Relaxed structures from a DFT study of CH3N(CH)CH2CN(CH)CH3 adsorbed on Al/Co-terminated CoAl(110)

They can include metastable forms and reference structures, such as a clean host or a free molecule. Learned potentials proposed many of the starting structures, and made any amorphous part.

A slab (Al32C6Co32H10N2), relaxed in rev-vdW-DF2 with the first 32 atoms held:
82
Lattice="9.8332 0 0 -3.2777 9.2708 0 0 0 25" pbc="T T F"
Al 0 0 6
Co 2.458 0 6
Al 4.917 0 6
Co 7.375 0 6
Co -0.819 2.318 6
Al 1.639 2.318 6
Co 4.097 2.318 6
Al 6.555 2.318 6
Al -1.639 4.635 6
Co 0.819 4.635 6
Al 3.278 4.635 6
Co 5.736 4.635 6
Co -2.458 6.953 6
Al 0 6.953 6
Co 2.458 6.953 6
Al 4.917 6.953 6
Co 0.819 1.159 8.007
Al 3.278 1.159 8.007
Co 5.736 1.159 8.007
Al 8.194 1.159 8.007
Al 0 3.477 8.007
Co 2.458 3.477 8.007
Al 4.917 3.477 8.007
Co 7.375 3.477 8.007
Co -0.819 5.794 8.007
Al 1.639 5.794 8.007
Co 4.097 5.794 8.007
Al 6.555 5.794 8.007
Al -1.639 8.112 8.007
Co 0.819 8.112 8.007
Al 3.278 8.112 8.007
Co 5.736 8.112 8.007
Co 7.36 0.013 10.011
Al 9.829 0.003 10.039
Co -0.823 2.341 10.028
Al 1.643 2.319 10.01
Co 4.115 2.315 9.995
Al 6.565 2.319 10.029
Co 0.816 4.634 10.001
Al 3.281 4.629 10.037
Co 5.754 4.617 10.028
Al 8.183 4.648 10.047
Al 4.92 6.95 10.01
Al -0.003 6.958 9.972
Co 2.467 6.951 9.984
Co 7.367 6.957 10.004
Al 1.629 9.248 10.004
Co -0.846 9.269 9.987
Co -0.797 5.92 11.911
Co 0.774 8.051 11.911
Al 3.321 1.094 12.009
Co 5.702 1.161 11.998
Co 0.894 1.274 12.047
Co 2.409 3.349 12.032
Co 4.127 5.814 11.952
Co 5.715 8.069 11.954
Al 8.274 1.108 12.084
Co 7.357 3.373 12.111
Al 4.86 3.489 12.127
Al -0.054 3.633 12.097
Al 1.693 5.789 12.063
Al 3.263 8.119 12.117
Al 6.587 5.758 12.152
Al -1.682 8.17 12.169
C 1.31 2.534 13.487
C 5.793 1.194 13.809
C 7.728 2.621 13.816
N 0.257 3.479 14.06
H 1.858 2.099 14.347
H 5.112 0.674 14.498
N 6.755 1.861 14.506
H 1.788 4.861 14.506
C -0.908 2.868 14.727
C 0.87 4.469 14.966
H -0.571 1.932 15.214
H 0.168 5.295 15.153
H -1.215 3.56 15.531
H 1.145 3.98 15.919
C 6.776 1.739 15.974
H 7.613 1.111 16.31
H 5.838 1.271 16.291
H 6.856 2.729 16.445

A slab (Al32C6Co32H10N2), relaxed in rev-vdW-DF2 with the first 32 atoms held:
82
Lattice="9.8332 0 0 -3.2777 9.2708 0 0 0 25" pbc="T T F"
Al 0 0 6
Co 2.458 0 6
Al 4.917 0 6
Co 7.375 0 6
Co -0.819 2.318 6
Al 1.639 2.318 6
Co 4.097 2.318 6
Al 6.555 2.318 6
Al -1.639 4.635 6
Co 0.819 4.635 6
Al 3.278 4.635 6
Co 5.736 4.635 6
Co -2.458 6.953 6
Al 0 6.953 6
Co 2.458 6.953 6
Al 4.917 6.953 6
Co 0.819 1.159 8.007
Al 3.278 1.159 8.007
Co 5.736 1.159 8.007
Al 8.194 1.159 8.007
Al 0 3.477 8.007
Co 2.458 3.477 8.007
Al 4.917 3.477 8.007
Co 7.375 3.477 8.007
Co -0.819 5.794 8.007
Al 1.639 5.794 8.007
Co 4.097 5.794 8.007
Al 6.555 5.794 8.007
Al -1.639 8.112 8.007
Co 0.819 8.112 8.007
Al 3.278 8.112 8.007
Co 5.736 8.112 8.007
Al 0.005 0.01 10.02
Co 2.453 0 9.975
Al 4.92 0.001 10.01
Co -0.815 2.317 9.998
Al 1.639 2.32 10.03
Co 4.083 2.337 9.999
Al 6.558 2.319 10.016
Co 0.834 4.611 9.999
Co 5.713 4.647 10.01
Al 8.191 4.633 10.022
Co 2.476 6.944 9.998
Al -0.006 6.951 10.006
Al 4.915 6.952 10.033
Co 7.355 6.968 10
Co 4.118 9.259 10.004
Al 3.276 4.636 10.059
Co 0.831 1.159 11.935
Co 5.736 1.173 11.933
Co -0.817 5.798 11.932
Co 0.809 8.104 11.934
Al 3.296 1.124 12.028
Co 7.372 3.465 11.955
Al 1.603 5.801 12.027
Co 5.741 8.095 12.038
Al 8.185 1.157 12.118
Al -0.019 3.482 12.141
Co 2.444 3.476 12.119
Al 4.93 3.479 12.102
Al 6.594 5.768 12.098
Co 4.114 5.859 12.091
Al -1.625 8.102 12.099
Al 3.232 8.148 12.092
C 5.661 7.951 13.845
C 2.853 3.228 13.906
C 4.016 6.201 13.899
H 2.974 2.207 14.312
H 1.969 5.712 14.364
H 6.256 8.57 14.531
N 4.846 7.11 14.567
C 2.976 5.524 14.789
N 3.115 4.071 14.918
H 2.943 5.925 15.812
C 4.863 7.238 16.037
H 3.672 2.508 16.198
C 3.728 3.602 16.159
H 4.792 3.893 16.197
H 5.72 7.86 16.313
H 3.946 7.724 16.403
H 4.976 6.258 16.518
H 3.209 4.025 17.032

A slab (Al32C6Co32H10N2), relaxed in rev-vdW-DF2 with the first 32 atoms held:
82
Lattice="9.8332 0 0 -3.2777 9.2708 0 0 0 25" pbc="T T F"
Al 0 0 6
Co 2.458 0 6
Al 4.917 0 6
Co 7.375 0 6
Co -0.819 2.318 6
Al 1.639 2.318 6
Co 4.097 2.318 6
Al 6.555 2.318 6
Al -1.639 4.635 6
Co 0.819 4.635 6
Al 3.278 4.635 6
Co 5.736 4.635 6
Co -2.458 6.953 6
Al 0 6.953 6
Co 2.458 6.953 6
Al 4.917 6.953 6
Co 0.819 1.159 8.007
Al 3.278 1.159 8.007
Co 5.736 1.159 8.007
Al 8.194 1.159 8.007
Al 0 3.477 8.007
Co 2.458 3.477 8.007
Al 4.917 3.477 8.007
Co 7.375 3.477 8.007
Co -0.819 5.794 8.007
Al 1.639 5.794 8.007
Co 4.097 5.794 8.007
Al 6.555 5.794 8.007
Al -1.639 8.112 8.007
Co 0.819 8.112 8.007
Al 3.278 8.112 8.007
Co 5.736 8.112 8.007
Co 2.457 0.001 10.002
Al 4.895 0.008 10.016
Co 7.376 -0.001 10
Al 1.641 2.315 9.993
Co 4.111 2.321 10.023
Al 6.549 2.322 10.029
Co 8.99 2.33 10.028
Al -1.625 4.626 10.029
Co 0.82 4.631 9.984
Co 5.724 4.614 10.033
Co 2.476 6.945 10.001
Al 4.92 6.949 10.01
Co -2.457 6.97 9.97
Al 0.001 6.952 9.988
Al -3.259 9.263 10.029
Al 3.274 4.643 10.054
Co 0.874 1.204 11.947
Co 2.393 3.43 11.933
Co -0.773 5.84 11.933
Al 6.671 5.784 11.909
Co 0.757 8.069 11.929
Al 8.32 1.057 12.004
Co 5.801 1.213 12.04
Al 3.155 8.178 12.006
Al -0.002 3.502 12.128
Al 1.621 5.772 12.086
Co 4.067 5.936 12.108
Co 5.699 7.982 12.068
Al 3.311 1.141 12.154
Co 7.363 3.426 12.156
Al 4.767 3.485 12.168
Al -1.671 8.129 12.159
C 6.798 1.756 13.532
C 4.625 7.331 13.498
C 6.003 4.025 13.645
N 4.588 5.989 14.047
H 7.479 1.123 14.146
N 6.877 3.054 14.116
H 3.954 7.959 14.134
H 6.673 6.051 14.303
C 5.858 5.305 14.435
H 2.607 6.221 14.75
H 3.351 4.635 15.09
C 3.534 5.718 15.05
H 8.184 4.296 15.213
H 8.57 2.556 15.26
C 7.754 3.289 15.277
H 5.814 5.085 15.518
H 3.855 6.085 16.041
H 7.172 3.177 16.207

A slab (Al32C6Co32H10N2), relaxed in rev-vdW-DF2 with the first 32 atoms held:
82
Lattice="9.8332 0 0 -3.2777 9.2708 0 0 0 25" pbc="T T F"
Al 0 0 6
Co 2.458 0 6
Al 4.917 0 6
Co 7.375 0 6
Co -0.819 2.318 6
Al 1.639 2.318 6
Co 4.097 2.318 6
Al 6.555 2.318 6
Al -1.639 4.635 6
Co 0.819 4.635 6
Al 3.278 4.635 6
Co 5.736 4.635 6
Co -2.458 6.953 6
Al 0 6.953 6
Co 2.458 6.953 6
Al 4.917 6.953 6
Co 0.819 1.159 8.007
Al 3.278 1.159 8.007
Co 5.736 1.159 8.007
Al 8.194 1.159 8.007
Al 0 3.477 8.007
Co 2.458 3.477 8.007
Al 4.917 3.477 8.007
Co 7.375 3.477 8.007
Co -0.819 5.794 8.007
Al 1.639 5.794 8.007
Co 4.097 5.794 8.007
Al 6.555 5.794 8.007
Al -1.639 8.112 8.007
Co 0.819 8.112 8.007
Al 3.278 8.112 8.007
Co 5.736 8.112 8.007
Al 0.002 0.002 10.013
Co 2.464 0.032 9.958
Co 4.091 2.32 10.003
Al 6.537 2.312 10.023
Co 9.009 2.321 10.017
Al -1.638 4.636 10.041
Co 0.799 4.644 10.02
Al 3.271 4.63 10.008
Co 5.752 4.627 10.013
Al 0.017 6.944 10.016
Co 2.459 6.944 9.995
Co 7.363 6.947 9.997
Al 4.911 6.955 10.048
Al 1.643 9.269 9.983
Co 4.117 9.254 10.008
Al 1.637 2.324 10.052
Co 5.675 1.1 11.927
Co 4.044 5.748 11.944
Al -1.525 8.125 11.882
Co 0.859 8.169 11.914
Al 8.095 1.183 12.028
Co 2.477 3.519 11.968
Co 0.769 1.032 12.088
Al 0.042 3.442 12.121
Al 4.937 3.46 12.135
Co 7.43 3.461 12.056
Co -0.886 5.798 12.062
Al 6.475 5.812 12.066
Al 3.265 8.082 12.1
Co 5.74 8.211 12.111
Al 3.242 1.185 12.158
Al 1.583 5.816 12.163
C 9.633 0.249 13.538
C -1.976 6.084 13.68
C 7.417 3.733 13.881
N 6.356 8.147 14.022
H -1.374 8.15 14.089
H 8.992 0.846 14.227
C -2.17 7.431 14.366
N 7.633 4.918 14.488
H 7.251 2.937 14.621
H 4.395 8.346 14.791
H 5.124 6.736 14.997
C 5.325 7.817 15.03
H -2.124 7.382 15.466
C 7.667 4.997 15.952
H 5.675 8.108 16.038
H -1.215 5.442 16.283
H 6.833 5.601 16.341
H 7.582 3.984 16.36

A slab (Al32C6Co32H10N2), relaxed in rev-vdW-DF2 with the first 32 atoms held:
82
Lattice="9.8332 0 0 -3.2777 9.2708 0 0 0 25" pbc="T T F"
Al 0 0 6
Co 2.458 0 6
Al 4.917 0 6
Co 7.375 0 6
Co -0.819 2.318 6
Al 1.639 2.318 6
Co 4.097 2.318 6
Al 6.555 2.318 6
Al -1.639 4.635 6
Co 0.819 4.635 6
Al 3.278 4.635 6
Co 5.736 4.635 6
Co -2.458 6.953 6
Al 0 6.953 6
Co 2.458 6.953 6
Al 4.917 6.953 6
Co 0.819 1.159 8.007
Al 3.278 1.159 8.007
Co 5.736 1.159 8.007
Al 8.194 1.159 8.007
Al 0 3.477 8.007
Co 2.458 3.477 8.007
Al 4.917 3.477 8.007
Co 7.375 3.477 8.007
Co -0.819 5.794 8.007
Al 1.639 5.794 8.007
Co 4.097 5.794 8.007
Al 6.555 5.794 8.007
Al -1.639 8.112 8.007
Co 0.819 8.112 8.007
Al 3.278 8.112 8.007
Co 5.736 8.112 8.007
Al 4.92 0.002 10.034
Co 7.36 0.01 9.994
Al 1.639 2.317 10.006
Co 4.111 2.299 10.048
Al 6.563 2.324 10.016
Co 9.013 2.317 9.981
Al -1.639 4.633 10.012
Al 3.289 4.641 10
Co 5.741 4.623 10.015
Co 0.799 4.654 9.995
Co -2.441 6.934 10.008
Al -0.002 6.959 10.024
Co 2.441 6.971 10.004
Al 4.919 6.952 10.017
Co -0.801 9.266 10.016
Al 6.55 9.263 10.001
Co 0.793 1.146 11.916
Co 2.454 3.515 11.889
Co 7.424 3.477 11.917
Co 4.103 5.798 11.942
Co 5.736 8.111 11.935
Co 5.802 1.15 12
Co -0.782 5.812 12.047
Co 0.793 8.114 12.04
Al 8.214 1.141 12.124
Al 0.03 3.455 12.074
Al 1.674 5.786 12.076
Al 6.56 5.803 12.128
Al -1.681 8.13 12.09
Al 3.292 8.099 12.116
Al 3.206 1.179 12.193
Al 4.917 3.496 12.174
C 5.171 1.872 13.601
C -0.445 5.915 13.83
C 0.531 8.114 13.849
N 3.873 1.343 14.123
H 5.799 2.214 14.445
H 3.061 3.244 14.515
H -0.706 5.111 14.535
N 0.1 6.971 14.529
C 4.018 0.02 14.787
C 3.197 2.288 15.041
H 2.208 1.89 15.316
H 1.735 9.239 15.274
H -0.017 9.267 15.587
H 3.811 2.452 15.946
C 0.196 6.864 15.997
H 0.132 5.805 16.269
H 1.157 7.259 16.351
H -0.625 7.406 16.492
